Relaxed point defects in Ta3O7Br (Cmcm)

Each is one defect in a periodic cell, named by the atoms that it adds and removes. Nearby atoms may have rearranged, and its site needn't be the most stable one. Unless it was free, the lattice is the bulk crystal's, which may come from another functional.

Zr in place of one Ta atom (Br10O70Ta29Zr, charge -1), loosely relaxed in r2SCAN+rVV10:
110
Lattice="3.8465 0 7.4984 -7.6931 0 3.7492 1.9233 -22.8578 0" pbc="T T T"
O 0 -21.475 0.933
Ta 1.923 -21.462 0.937
O 1.926 -19.55 0.947
O 0.002 -17.645 0.938
Ta 1.924 -17.645 0.939
Ta -0.003 -8.053 0.933
O 0 -5.865 0.934
O -0.001 -0.82 0.937
Br -3.867 -10.157 2.659
O -1.921 -22.014 2.812
O 1.922 -22.008 2.81
O -1.919 -17.001 2.814
O 1.923 -16.994 2.813
Ta -1.922 -14.822 2.813
Ta 1.924 -14.817 2.814
O -3.844 -14.675 2.812
O 0.001 -14.669 2.813
Br 0.002 -10.116 2.805
O -3.847 -7.309 2.767
O 0.001 -7.311 2.808
Ta -3.848 -5.253 2.814
O -1.921 -5.156 2.797
Ta 0 -5.234 2.807
O -3.845 -3.298 2.774
O 0 -3.291 2.812
Ta -3.846 -1.427 2.807
Ta 0 -1.411 2.81
O -1.922 -1.317 2.812
O -3.846 -21.478 4.685
Ta -1.923 -21.473 4.686
O 0 -21.479 4.686
Ta 1.923 -21.463 4.686
O 3.846 -21.475 4.685
O -1.922 -19.557 4.687
O 1.921 -19.551 4.68
Ta -1.923 -17.653 4.688
O -3.845 -17.644 4.687
O 0.001 -17.644 4.691
Ta 1.924 -17.646 4.687
O 3.847 -17.647 4.689
O -5.77 -15.54 4.687
O -1.923 -15.544 4.687
O 1.925 -15.543 4.688
Br -5.761 -12.764 4.684
Br -1.929 -12.771 4.685
Br 1.917 -12.776 4.694
O -5.853 -8.298 4.676
O -1.842 -8.299 4.682
O 1.941 -8.22 4.687
Zr -3.847 -8.146 4.682
Ta 0.001 -8.052 4.684
O -0.001 -5.865 4.68
O -3.848 -5.795 4.682
O -3.845 -0.839 4.685
O 0 -0.819 4.683
Br 0.031 -10.106 6.549
O -0.003 -3.286 6.532
O -1.923 -22.015 6.56
O 1.923 -22.007 6.56
O -1.924 -17.002 6.562
O 1.925 -17.002 6.563
Ta -1.922 -14.822 6.562
Ta 1.925 -14.82 6.564
O -3.846 -14.673 6.562
O 0 -14.678 6.563
O 3.849 -14.677 6.562
Br 3.817 -10.114 6.566
O -3.853 -7.309 6.596
O 0.011 -7.31 6.556
O 3.832 -7.311 6.557
Ta -3.847 -5.252 6.551
O -5.774 -5.155 6.564
O -1.923 -5.157 6.552
Ta -0.001 -5.227 6.557
O 1.922 -5.146 6.558
O -3.847 -3.297 6.593
Ta -3.847 -1.426 6.563
Ta -0.001 -1.408 6.556
O -5.77 -1.317 6.56
O -1.923 -1.315 6.561
O 1.923 -1.315 6.561
Br -3.833 -10.16 6.695
Ta -1.923 -21.468 8.432
O 0 -21.475 8.434
Ta 1.923 -21.468 8.439
O -1.923 -19.555 8.43
O 1.925 -19.554 8.447
Ta -1.923 -17.651 8.436
Ta 1.924 -17.651 8.438
O 0.001 -17.647 8.438
O -1.923 -15.548 8.435
O 1.925 -15.546 8.438
Br -1.922 -12.785 8.438
Br 1.931 -12.779 8.427
O -1.925 -8.189 8.429
O 1.902 -8.217 8.425
Ta -3.85 -8.059 8.432
Ta 0 -8.058 8.431
O -3.845 -5.84 8.447
O -0.005 -5.839 8.415
O -3.846 -0.824 8.436
O 0 -0.824 8.433
O -1.923 -22.007 10.309
O -1.922 -17 10.311
Ta -1.922 -14.82 10.309
Ta -3.846 -5.229 10.304
O -1.925 -5.154 10.308
O -3.847 -3.287 10.32
Ta -3.846 -1.409 10.311
O -1.923 -1.314 10.313
